Relaxed structures from a DFT study of Si at the Σ3 (112)[1-10] symmetric tilt grain boundary in fcc Rh

They can include metastable forms and reference structures, such as a clean host or a free molecule. Learned potentials proposed many of the starting structures, and made any amorphous part.

A periodic cell (127 Rh and 1 Si atoms), relaxed in r2SCAN with the first 24 atoms held:
128
Lattice="5.3749 6.5829 0 -5.3749 6.5829 0 0 0 25.2378" pbc="T T T"
Rh 0.672 1.58 0.533
Rh -2.016 8.163 0.533
Rh 0.672 8.163 0.533
Rh 3.359 8.163 0.533
Rh -3.359 6.036 1.347
Rh -0.672 6.036 1.347
Rh 2.016 6.036 1.347
Rh 4.703 6.036 1.347
Rh -2.016 3.812 1.971
Rh 0.672 3.812 1.971
Rh -2.016 10.395 1.971
Rh 0.672 10.395 1.971
Rh -4.703 7.104 23.267
Rh -2.016 7.104 23.267
Rh 0.672 7.104 23.267
Rh 3.359 7.104 23.267
Rh -0.672 2.744 23.891
Rh 2.016 2.744 23.891
Rh -0.672 9.327 23.891
Rh 2.016 9.327 23.891
Rh -2.016 4.871 24.705
Rh 0.672 4.871 24.705
Rh 3.359 4.871 24.705
Rh 0.672 11.454 24.705
Rh -0.671 1.647 2.817
Rh -3.358 8.23 2.818
Rh -0.673 8.23 2.817
Rh 2.015 8.23 2.817
Rh -4.704 6.027 3.647
Rh -2.015 6.026 3.646
Rh 0.673 6.026 3.647
Rh 3.359 6.024 3.647
Rh -0.671 3.84 4.34
Rh 2.016 3.837 4.337
Rh -0.674 10.42 4.337
Rh 2.012 10.422 4.34
Rh 0.671 8.234 5.15
Rh 0.672 1.651 5.15
Rh -2.016 8.238 5.159
Rh 3.359 8.236 5.153
Rh -3.362 6.049 5.959
Rh -0.673 6.049 5.959
Rh 2.014 6.044 5.961
Rh 4.702 6.045 5.961
Rh 0.67 3.846 6.658
Rh -2.016 3.851 6.667
Rh -2.016 10.428 6.682
Rh 0.673 10.429 6.658
Rh -0.671 1.655 7.474
Rh -3.359 8.245 7.475
Rh -0.675 8.245 7.475
Rh 2.01 8.237 7.473
Rh 3.359 6.044 8.287
Rh -4.702 6.052 8.299
Rh -2.016 6.05 8.294
Rh 0.67 6.051 8.298
Rh -0.677 3.866 8.961
Rh 2.022 3.866 9.031
Rh -0.683 10.45 9.03
Rh 2.016 10.449 8.962
Rh 0.666 1.658 9.806
Rh 0.674 8.239 9.806
Rh 3.357 8.233 9.809
Rh -2.017 8.26 9.805
Rh -3.355 6.106 10.678
Rh -0.679 6.105 10.678
Rh 2.028 6.051 10.662
Rh 4.688 6.052 10.662
Si -2.016 10.444 11.223
Rh 0.614 3.845 11.251
Rh -2.017 3.855 11.261
Rh 0.726 10.428 11.251
Rh -0.681 1.723 12.093
Rh 2.019 8.305 12.093
Rh -3.355 8.408 12.075
Rh -0.682 8.408 12.075
Rh 2.05 4.914 13.102
Rh -0.712 11.497 13.101
Rh -3.372 4.979 13.155
Rh -0.665 4.979 13.155
Rh -4.697 7.1 13.931
Rh -2.017 7.112 13.913
Rh 0.662 7.099 13.931
Rh 3.358 7.069 13.932
Rh -0.677 2.739 14.587
Rh 2.01 2.716 14.629
Rh -0.672 9.3 14.629
Rh 2.015 9.321 14.587
Rh -2.018 4.912 15.423
Rh 0.672 4.908 15.423
Rh 3.357 4.897 15.411
Rh 0.667 11.491 15.423
Rh -3.36 7.114 16.247
Rh -0.674 7.114 16.246
Rh 2.012 7.112 16.237
Rh 4.703 7.112 16.236
Rh -2.017 2.721 16.946
Rh 0.667 2.721 16.954
Rh -2.018 9.304 16.962
Rh 0.673 9.304 16.954
Rh -3.363 4.914 17.756
Rh -0.671 4.914 17.756
Rh 2.015 4.914 17.759
Rh -0.674 11.496 17.759
Rh -4.706 7.107 18.56
Rh -2.016 7.107 18.563
Rh 0.673 7.107 18.56
Rh 3.359 7.107 18.552
Rh -0.675 2.728 19.282
Rh 2.013 2.73 19.284
Rh -0.672 9.313 19.284
Rh 2.015 9.311 19.282
Rh -2.016 4.922 20.077
Rh 0.671 4.923 20.083
Rh 3.359 4.925 20.083
Rh 0.672 11.506 20.083
Rh -3.36 7.113 20.896
Rh -0.673 7.114 20.896
Rh 2.015 7.114 20.893
Rh 4.702 7.113 20.894
Rh -2.016 2.72 21.594
Rh 0.67 2.72 21.593
Rh -2.016 9.303 21.592
Rh 0.673 9.303 21.593
Rh -3.36 4.931 22.419
Rh -0.672 4.932 22.418
Rh 2.015 4.932 22.42
Rh -0.672 11.515 22.42

A periodic cell (127 Rh and 1 Si atoms), relaxed in r2SCAN with the first 24 atoms held:
128
Lattice="5.3749 6.5829 0 -5.3749 6.5829 0 0 0 25.2378" pbc="T T T"
Rh 0.672 1.58 0.533
Rh -2.016 8.163 0.533
Rh 0.672 8.163 0.533
Rh 3.359 8.163 0.533
Rh -3.359 6.036 1.347
Rh -0.672 6.036 1.347
Rh 2.016 6.036 1.347
Rh 4.703 6.036 1.347
Rh -2.016 3.812 1.971
Rh 0.672 3.812 1.971
Rh -2.016 10.395 1.971
Rh 0.672 10.395 1.971
Rh -4.703 7.104 23.267
Rh -2.016 7.104 23.267
Rh 0.672 7.104 23.267
Rh 3.359 7.104 23.267
Rh -0.672 2.744 23.891
Rh 2.016 2.744 23.891
Rh -0.672 9.327 23.891
Rh 2.016 9.327 23.891
Rh -2.016 4.871 24.705
Rh 0.672 4.871 24.705
Rh 3.359 4.871 24.705
Rh 0.672 11.454 24.705
Rh -0.672 1.641 2.821
Rh -3.359 8.223 2.818
Rh -0.672 8.223 2.817
Rh 2.015 8.223 2.818
Rh -4.703 6.014 3.649
Rh -2.014 6.012 3.647
Rh 0.671 6.013 3.647
Rh 3.359 6.014 3.649
Rh -0.673 3.823 4.344
Rh 2.016 3.824 4.339
Rh -0.673 10.405 4.339
Rh 2.013 10.407 4.339
Rh 0.675 1.634 5.155
Rh -2.014 8.216 5.152
Rh 0.67 8.217 5.153
Rh 3.356 8.217 5.155
Rh -3.359 6.02 5.96
Rh -0.673 6.023 5.962
Rh 2.013 6.02 5.96
Rh 4.702 6.024 5.962
Rh -2.019 3.819 6.673
Rh 0.675 3.819 6.673
Rh -2.013 10.398 6.679
Rh 0.669 10.399 6.679
Rh -0.674 1.629 7.47
Rh -3.364 8.206 7.469
Rh -0.673 8.206 7.478
Rh 2.017 8.207 7.469
Rh -4.7 6.017 8.293
Rh -2.008 6.018 8.3
Rh 0.664 6.018 8.299
Rh 3.356 6.016 8.293
Rh -0.673 3.824 8.979
Rh 2.017 3.827 8.992
Rh -0.673 10.405 8.998
Rh 2.011 10.41 8.991
Rh 0.669 1.628 9.801
Rh -2.019 8.19 9.825
Rh 0.673 8.189 9.823
Rh 3.359 8.21 9.801
Rh -3.368 6.037 10.651
Rh 2.023 6.036 10.651
Rh 4.702 6.023 10.652
Rh -0.673 6.078 10.71
Rh -2.019 3.821 11.28
Rh 0.673 3.821 11.28
Rh -1.987 10.351 11.318
Rh 0.642 10.352 11.316
Si -0.673 8.262 12.048
Rh -0.674 1.693 12.09
Rh -3.39 8.275 12.076
Rh 2.042 8.276 12.076
Rh -3.369 5.01 13.153
Rh -0.674 4.981 13.162
Rh 2.02 5.01 13.152
Rh -0.674 11.626 13.161
Rh -1.992 7.171 13.883
Rh 0.646 7.17 13.884
Rh -4.69 7.135 13.975
Rh 3.344 7.135 13.975
Rh -0.673 2.777 14.591
Rh 2.009 2.782 14.582
Rh -0.673 9.381 14.578
Rh 2.019 9.364 14.581
Rh 3.355 4.948 15.44
Rh -2.017 4.954 15.429
Rh 0.669 4.954 15.429
Rh 0.673 11.53 15.44
Rh -0.673 7.166 16.225
Rh -3.352 7.156 16.255
Rh 2.005 7.155 16.255
Rh 4.701 7.152 16.261
Rh -2.019 2.759 16.947
Rh 0.672 2.759 16.948
Rh -2.017 9.338 16.953
Rh 0.67 9.339 16.954
Rh -3.359 4.947 17.765
Rh 2.012 4.946 17.765
Rh -0.673 4.951 17.758
Rh -0.673 11.525 17.769
Rh -4.7 7.137 18.563
Rh -2.012 7.135 18.565
Rh 0.668 7.135 18.565
Rh 3.355 7.137 18.563
Rh -0.673 2.755 19.278
Rh 2.015 2.754 19.28
Rh -0.673 9.335 19.283
Rh 2.013 9.337 19.28
Rh -2.015 4.943 20.084
Rh 0.67 4.943 20.084
Rh 3.358 4.944 20.086
Rh 0.672 11.527 20.086
Rh -3.359 7.129 20.896
Rh -0.672 7.128 20.901
Rh 2.014 7.129 20.896
Rh 4.702 7.131 20.89
Rh -2.016 2.733 21.591
Rh 0.672 2.733 21.592
Rh -2.016 9.316 21.593
Rh 0.672 9.316 21.593
Rh -3.36 4.939 22.421
Rh -0.672 4.938 22.421
Rh 2.016 4.939 22.421
Rh -0.672 11.523 22.419

A periodic cell (128 Rh and 1 Si atoms), relaxed in r2SCAN with the first 24 atoms held:
129
Lattice="5.3749 6.5829 0 -5.3749 6.5829 0 0 0 25.2378" pbc="T T T"
Rh 0.672 1.58 0.533
Rh -2.016 8.163 0.533
Rh 0.672 8.163 0.533
Rh 3.359 8.163 0.533
Rh -3.359 6.036 1.347
Rh -0.672 6.036 1.347
Rh 2.016 6.036 1.347
Rh 4.703 6.036 1.347
Rh -2.016 3.812 1.971
Rh 0.672 3.812 1.971
Rh -2.016 10.395 1.971
Rh 0.672 10.395 1.971
Rh -4.703 7.104 23.267
Rh -2.016 7.104 23.267
Rh 0.672 7.104 23.267
Rh 3.359 7.104 23.267
Rh -0.672 2.744 23.891
Rh 2.016 2.744 23.891
Rh -0.672 9.327 23.891
Rh 2.016 9.327 23.891
Rh -2.016 4.871 24.705
Rh 0.672 4.871 24.705
Rh 3.359 4.871 24.705
Rh 0.672 11.454 24.705
Rh -0.672 1.649 2.805
Rh -3.359 8.232 2.805
Rh -0.672 8.231 2.806
Rh 2.015 8.231 2.806
Rh -4.704 6.024 3.622
Rh -2.016 6.025 3.624
Rh 0.672 6.026 3.63
Rh 3.359 6.025 3.625
Rh -0.674 3.837 4.318
Rh 2.014 3.838 4.318
Rh -0.672 10.418 4.316
Rh 2.013 10.419 4.316
Rh 0.671 1.654 5.13
Rh -2.016 8.235 5.131
Rh 0.671 8.235 5.131
Rh 3.358 8.235 5.131
Rh -3.372 6.043 5.904
Rh -0.677 6.047 5.918
Rh 2.017 6.047 5.918
Rh 4.711 6.043 5.904
Rh -2.022 3.841 6.634
Rh 0.671 3.842 6.634
Rh -2.011 10.424 6.634
Rh 0.671 10.428 6.638
Rh -0.671 1.657 7.443
Rh -3.364 8.239 7.442
Rh -0.671 8.238 7.454
Rh 2.011 8.238 7.454
Rh -4.704 6.056 8.246
Rh -2.043 6.059 8.185
Rh 0.671 6.054 8.208
Rh 3.384 6.059 8.185
Rh -0.676 3.861 8.928
Rh 2.015 3.861 8.929
Rh -0.669 10.447 8.945
Rh 2.007 10.447 8.945
Rh 0.669 1.657 9.79
Rh -2.037 8.244 9.768
Rh 0.669 8.248 9.789
Rh 3.375 8.244 9.768
Rh -0.791 6.012 10.486
Rh 2.129 6.012 10.487
Rh -3.381 6.08 10.626
Rh 4.72 6.082 10.627
Rh -2.041 3.841 11.22
Rh 0.67 3.843 11.242
Rh -1.996 10.424 11.221
Rh 0.669 10.447 11.245
Rh -0.678 1.73 12.093
Si 0.668 6.426 12.123
Rh -3.359 8.311 12.092
Rh -0.711 8.372 12.147
Rh 2.048 8.372 12.146
Rh -0.755 4.893 13.189
Rh 2.092 4.894 13.19
Rh -3.369 4.985 13.16
Rh -0.669 11.567 13.16
Rh -4.705 7.121 13.966
Rh -2.032 7.122 14.005
Rh 3.372 7.123 14.006
Rh 0.671 7.254 14.186
Rh -0.7 9.378 14.646
Rh 2.039 9.378 14.646
Rh -0.662 2.739 14.653
Rh 2.001 2.739 14.653
Rh -2.015 4.939 15.479
Rh 0.669 4.924 15.497
Rh 3.353 4.939 15.479
Rh 0.669 11.525 15.463
Rh -3.367 7.133 16.294
Rh -0.704 7.129 16.34
Rh 2.044 7.129 16.34
Rh 4.707 7.133 16.294
Rh -2.014 2.747 16.999
Rh 0.67 2.738 17
Rh -2.021 9.33 16.999
Rh 0.67 9.329 16.992
Rh -3.367 4.931 17.8
Rh -0.678 4.931 17.806
Rh 2.019 4.931 17.807
Rh -0.668 11.514 17.8
Rh -4.704 7.121 18.602
Rh -2.029 7.124 18.615
Rh 0.671 7.124 18.609
Rh 3.37 7.125 18.616
Rh -0.672 2.743 19.315
Rh 2.013 2.744 19.315
Rh -0.674 9.326 19.31
Rh 2.014 9.326 19.31
Rh -2.018 4.934 20.112
Rh 0.671 4.934 20.111
Rh 3.361 4.934 20.112
Rh 0.671 11.516 20.114
Rh -3.362 7.122 20.927
Rh -0.674 7.123 20.921
Rh 2.016 7.123 20.921
Rh 4.705 7.121 20.927
Rh -2.017 2.727 21.609
Rh 0.671 2.728 21.611
Rh -2.015 9.31 21.609
Rh 0.671 9.309 21.609
Rh -3.36 4.934 22.435
Rh -0.673 4.935 22.433
Rh 2.016 4.935 22.433
Rh -0.672 11.517 22.435

A periodic cell (127 Rh and 1 Si atoms), relaxed in r2SCAN with the first 24 atoms held:
128
Lattice="5.3749 6.5829 0 -5.3749 6.5829 0 0 0 25.2378" pbc="T T T"
Rh 0.672 1.58 0.533
Rh -2.016 8.163 0.533
Rh 0.672 8.163 0.533
Rh 3.359 8.163 0.533
Rh -3.359 6.036 1.347
Rh -0.672 6.036 1.347
Rh 2.016 6.036 1.347
Rh 4.703 6.036 1.347
Rh -2.016 3.812 1.971
Rh 0.672 3.812 1.971
Rh -2.016 10.395 1.971
Rh 0.672 10.395 1.971
Rh -4.703 7.104 23.267
Rh -2.016 7.104 23.267
Rh 0.672 7.104 23.267
Rh 3.359 7.104 23.267
Rh -0.672 2.744 23.891
Rh 2.016 2.744 23.891
Rh -0.672 9.327 23.891
Rh 2.016 9.327 23.891
Rh -2.016 4.871 24.705
Rh 0.672 4.871 24.705
Rh 3.359 4.871 24.705
Rh 0.672 11.454 24.705
Rh -0.673 1.646 2.819
Rh -3.36 8.224 2.815
Rh -0.672 8.231 2.821
Rh 2.016 8.225 2.815
Rh -2.017 6.024 3.646
Rh 0.673 6.023 3.645
Rh -4.704 6.019 3.651
Rh 3.36 6.018 3.651
Rh -0.673 3.838 4.338
Rh 2.01 3.831 4.327
Rh -0.673 10.415 4.343
Rh 2.018 10.415 4.327
Rh 0.674 1.645 5.152
Rh -2.013 8.232 5.153
Rh 0.668 8.232 5.153
Rh 3.356 8.227 5.152
Rh -3.36 6.038 5.964
Rh -0.673 6.033 5.955
Rh 2.013 6.037 5.963
Rh 4.701 6.028 5.962
Rh -2.016 3.834 6.659
Rh 0.671 3.834 6.659
Rh -2.009 10.415 6.696
Rh 0.665 10.415 6.696
Rh -0.673 1.636 7.477
Rh -3.362 8.23 7.464
Rh 2.015 8.23 7.465
Rh -0.674 8.255 7.495
Rh -4.725 6.004 8.314
Rh -2.02 6.045 8.283
Rh 0.677 6.045 8.283
Rh 3.38 6.003 8.312
Si -0.673 10.438 8.95
Rh -0.673 3.856 8.972
Rh 1.998 3.852 8.969
Rh 2.03 10.435 8.968
Rh 0.669 1.65 9.805
Rh -2.011 8.249 9.787
Rh 0.663 8.249 9.787
Rh 3.358 8.233 9.804
Rh -0.673 6.07 10.641
Rh -3.358 6.077 10.654
Rh 2.011 6.077 10.653
Rh 4.701 6.099 10.671
Rh -1.987 10.442 11.201
Rh 0.639 10.442 11.201
Rh -2.022 3.84 11.266
Rh 0.675 3.84 11.266
Rh -0.675 1.73 12.089
Rh -3.357 8.317 12.08
Rh -0.674 8.315 12.079
Rh 2.009 8.317 12.079
Rh -3.367 4.986 13.139
Rh -0.675 4.991 13.143
Rh 2.018 4.987 13.14
Rh -0.675 11.568 13.138
Rh -2.019 7.115 13.946
Rh 0.672 7.116 13.945
Rh -4.705 7.117 13.95
Rh 3.358 7.117 13.95
Rh -0.674 2.76 14.586
Rh 2.014 2.757 14.589
Rh -0.675 9.336 14.587
Rh 2.012 9.339 14.589
Rh -2.019 4.927 15.425
Rh 0.67 4.928 15.425
Rh 3.356 4.925 15.424
Rh 0.67 11.508 15.424
Rh 4.701 7.133 16.25
Rh -3.361 7.133 16.251
Rh -0.674 7.131 16.252
Rh 2.014 7.133 16.251
Rh -2.018 2.739 16.95
Rh 0.67 2.739 16.95
Rh -2.017 9.321 16.95
Rh 0.669 9.321 16.95
Rh -3.361 4.928 17.76
Rh -0.673 4.928 17.762
Rh 2.014 4.928 17.761
Rh -0.673 11.511 17.761
Rh -4.704 7.12 18.564
Rh -2.017 7.12 18.564
Rh 0.671 7.12 18.565
Rh 3.359 7.12 18.563
Rh -0.674 2.741 19.28
Rh 2.014 2.741 19.281
Rh -0.673 9.324 19.281
Rh 2.014 9.324 19.281
Rh -2.017 4.932 20.083
Rh 0.672 4.932 20.084
Rh 3.359 4.932 20.084
Rh 0.671 11.515 20.084
Rh -3.36 7.121 20.898
Rh -0.673 7.12 20.898
Rh 2.015 7.121 20.898
Rh 4.702 7.12 20.897
Rh -2.016 2.726 21.592
Rh 0.671 2.726 21.592
Rh -2.016 9.309 21.592
Rh 0.671 9.309 21.592
Rh -3.359 4.935 22.42
Rh -0.672 4.935 22.421
Rh 2.015 4.935 22.42
Rh -0.672 11.517 22.42

A periodic cell (127 Rh and 1 Si atoms), relaxed in r2SCAN with the first 24 atoms held:
128
Lattice="5.3749 6.5829 0 -5.3749 6.5829 0 0 0 25.2378" pbc="T T T"
Rh 0.672 1.58 0.533
Rh -2.016 8.163 0.533
Rh 0.672 8.163 0.533
Rh 3.359 8.163 0.533
Rh -3.359 6.036 1.347
Rh -0.672 6.036 1.347
Rh 2.016 6.036 1.347
Rh 4.703 6.036 1.347
Rh -2.016 3.812 1.971
Rh 0.672 3.812 1.971
Rh -2.016 10.395 1.971
Rh 0.672 10.395 1.971
Rh -4.703 7.104 23.267
Rh -2.016 7.104 23.267
Rh 0.672 7.104 23.267
Rh 3.359 7.104 23.267
Rh -0.672 2.744 23.891
Rh 2.016 2.744 23.891
Rh -0.672 9.327 23.891
Rh 2.016 9.327 23.891
Rh -2.016 4.871 24.705
Rh 0.672 4.871 24.705
Rh 3.359 4.871 24.705
Rh 0.672 11.454 24.705
Rh -0.67 1.644 2.819
Rh -3.359 8.227 2.815
Rh -0.673 8.228 2.815
Rh 2.014 8.227 2.819
Rh -4.702 6.019 3.645
Rh 0.67 6.02 3.646
Rh 3.359 6.023 3.649
Rh -2.016 6.023 3.651
Rh -0.674 3.834 4.332
Rh 2.015 3.831 4.339
Rh -0.674 10.415 4.339
Rh 2.015 10.418 4.333
Rh 0.669 1.646 5.143
Rh 0.673 8.229 5.143
Rh -2.017 8.226 5.153
Rh 3.358 8.232 5.152
Rh -3.357 6.041 5.96
Rh -0.678 6.041 5.961
Rh 2.009 6.037 5.959
Rh 4.706 6.038 5.96
Rh -2.015 3.828 6.667
Rh 0.667 3.834 6.666
Rh -2.016 10.415 6.666
Rh 0.677 10.417 6.666
Rh -0.671 1.644 7.47
Rh -3.353 8.224 7.499
Rh -0.681 8.224 7.498
Rh 2.012 8.227 7.471
Rh -4.702 6.04 8.282
Rh 0.67 6.04 8.282
Rh 3.359 6.038 8.296
Rh -2.016 6.082 8.336
Rh 2.021 3.83 8.977
Rh -0.674 3.853 8.972
Rh -0.68 10.412 8.978
Rh 2.016 10.436 8.972
Rh 0.692 1.64 9.805
Si -2.017 8.215 9.781
Rh 0.649 8.223 9.804
Rh 3.358 8.227 9.806
Rh -3.361 6.073 10.643
Rh -0.674 6.071 10.641
Rh 2.016 6.061 10.653
Rh 4.7 6.062 10.654
Rh -2.017 10.385 11.229
Rh -2.017 3.835 11.26
Rh 0.672 3.831 11.272
Rh 0.668 10.414 11.272
Rh -0.671 1.711 12.087
Rh -3.35 8.303 12.059
Rh -0.685 8.301 12.058
Rh 2.011 8.294 12.086
Rh -3.36 4.987 13.148
Rh -0.676 4.988 13.148
Rh 2.021 4.983 13.147
Rh -0.683 11.566 13.147
Rh -2.017 7.121 13.945
Rh -4.7 7.117 13.952
Rh 0.667 7.117 13.952
Rh 3.358 7.11 13.953
Rh -0.673 2.756 14.589
Rh 2.013 2.756 14.591
Rh -0.674 9.339 14.592
Rh 2.012 9.339 14.589
Rh -2.017 4.926 15.43
Rh 0.67 4.926 15.429
Rh 3.357 4.926 15.431
Rh 0.669 11.509 15.428
Rh -3.361 7.135 16.252
Rh -0.674 7.135 16.252
Rh 2.014 7.133 16.253
Rh 4.702 7.133 16.253
Rh -2.017 2.739 16.951
Rh 0.669 2.74 16.952
Rh -2.018 9.321 16.954
Rh 0.671 9.322 16.952
Rh -3.362 4.929 17.762
Rh -0.673 4.929 17.763
Rh 2.014 4.929 17.765
Rh -0.673 11.511 17.764
Rh -4.703 7.12 18.566
Rh -2.016 7.119 18.567
Rh 0.671 7.121 18.566
Rh 3.359 7.12 18.566
Rh -0.674 2.741 19.282
Rh 2.015 2.74 19.282
Rh -0.674 9.324 19.282
Rh 2.014 9.324 19.282
Rh -2.016 4.932 20.086
Rh 0.671 4.933 20.086
Rh 3.359 4.933 20.086
Rh 0.671 11.515 20.086
Rh -3.36 7.121 20.899
Rh -0.672 7.121 20.899
Rh 2.015 7.121 20.898
Rh 4.703 7.121 20.898
Rh -2.016 2.726 21.592
Rh 0.671 2.727 21.593
Rh -2.016 9.309 21.593
Rh 0.672 9.309 21.593
Rh -3.36 4.935 22.421
Rh -0.672 4.935 22.421
Rh 2.016 4.935 22.421
Rh -0.672 11.518 22.421

A periodic cell (127 Rh and 1 Si atoms), relaxed in r2SCAN with the first 24 atoms held:
128
Lattice="5.3749 6.5829 0 -5.3749 6.5829 0 0 0 25.2378" pbc="T T T"
Rh 0.672 1.58 0.533
Rh -2.016 8.163 0.533
Rh 0.672 8.163 0.533
Rh 3.359 8.163 0.533
Rh -3.359 6.036 1.347
Rh -0.672 6.036 1.347
Rh 2.016 6.036 1.347
Rh 4.703 6.036 1.347
Rh -2.016 3.812 1.971
Rh 0.672 3.812 1.971
Rh -2.016 10.395 1.971
Rh 0.672 10.395 1.971
Rh -4.703 7.104 23.267
Rh -2.016 7.104 23.267
Rh 0.672 7.104 23.267
Rh 3.359 7.104 23.267
Rh -0.672 2.744 23.891
Rh 2.016 2.744 23.891
Rh -0.672 9.327 23.891
Rh 2.016 9.327 23.891
Rh -2.016 4.871 24.705
Rh 0.672 4.871 24.705
Rh 3.359 4.871 24.705
Rh 0.672 11.454 24.705
Rh -0.672 1.642 2.816
Rh -3.361 8.228 2.814
Rh -0.672 8.226 2.814
Rh 2.018 8.227 2.814
Rh -4.705 6.019 3.642
Rh -2.017 6.018 3.646
Rh 0.672 6.018 3.645
Rh 3.36 6.018 3.642
Rh -0.673 3.827 4.338
Rh 2.014 3.828 4.334
Rh -0.673 10.414 4.337
Rh 2.015 10.411 4.335
Rh -2.015 8.226 5.146
Rh 0.67 8.226 5.145
Rh 0.671 1.64 5.152
Rh 3.359 8.222 5.152
Rh -3.353 6.032 5.939
Rh 2.006 6.032 5.939
Rh -0.673 6.039 5.959
Rh 4.701 6.031 5.957
Rh -2.016 3.831 6.669
Rh 0.672 3.831 6.669
Rh -2.016 10.413 6.662
Rh 0.672 10.413 6.662
Rh -0.673 1.637 7.472
Rh -3.358 8.216 7.469
Rh -0.673 8.216 7.471
Rh 2.013 8.216 7.468
Rh -4.715 6.026 8.295
Rh -2.021 6.037 8.284
Rh 0.677 6.037 8.285
Rh 3.371 6.026 8.297
Rh 2.01 3.844 8.975
Rh -0.674 3.852 8.983
Rh -0.673 10.425 8.969
Rh 2.017 10.427 8.974
Rh 0.674 1.623 9.803
Rh -2.019 8.226 9.806
Rh 0.672 8.226 9.805
Rh 3.353 8.207 9.803
Rh -3.38 6.047 10.646
Rh 2.033 6.047 10.647
Si 4.701 6.07 10.578
Rh -0.674 6.057 10.66
Rh -2.013 3.815 11.278
Rh 0.665 3.815 11.277
Rh -2.009 10.452 11.259
Rh 0.66 10.453 11.258
Rh -0.674 1.592 12.058
Rh -3.357 8.299 12.093
Rh -0.673 8.309 12.079
Rh 2.008 8.3 12.093
Rh -0.674 11.609 13.14
Rh -3.358 4.992 13.159
Rh -0.674 4.995 13.151
Rh 2.009 4.992 13.159
Rh -4.683 7.13 13.982
Rh -2.009 7.129 13.964
Rh 0.662 7.129 13.964
Rh 3.335 7.13 13.983
Rh -0.674 2.761 14.575
Rh 2.016 2.769 14.596
Rh -0.674 9.358 14.589
Rh 2.011 9.352 14.595
Rh -2.016 4.935 15.434
Rh 0.668 4.935 15.434
Rh 3.36 4.939 15.436
Rh 0.667 11.523 15.436
Rh -3.356 7.144 16.268
Rh -0.674 7.146 16.263
Rh 2.008 7.143 16.268
Rh 4.701 7.146 16.26
Rh -2.015 2.749 16.955
Rh 0.668 2.749 16.955
Rh -2.016 9.334 16.957
Rh 0.67 9.334 16.957
Rh -3.36 4.936 17.77
Rh -0.674 4.937 17.767
Rh 2.013 4.936 17.77
Rh -0.673 11.519 17.77
Rh -4.703 7.126 18.573
Rh -2.015 7.126 18.575
Rh 0.67 7.126 18.575
Rh 3.357 7.126 18.573
Rh -0.673 2.746 19.284
Rh 2.013 2.747 19.284
Rh -0.673 9.329 19.286
Rh 2.015 9.329 19.284
Rh -2.016 4.937 20.09
Rh 0.671 4.937 20.09
Rh 3.359 4.938 20.089
Rh 0.671 11.52 20.09
Rh -3.36 7.125 20.903
Rh -0.672 7.125 20.905
Rh 2.015 7.125 20.903
Rh 4.702 7.125 20.902
Rh -2.016 2.729 21.594
Rh 0.672 2.729 21.594
Rh -2.017 9.312 21.594
Rh 0.672 9.312 21.594
Rh -3.359 4.936 22.423
Rh -0.672 4.936 22.423
Rh 2.015 4.935 22.423
Rh -0.672 11.52 22.422
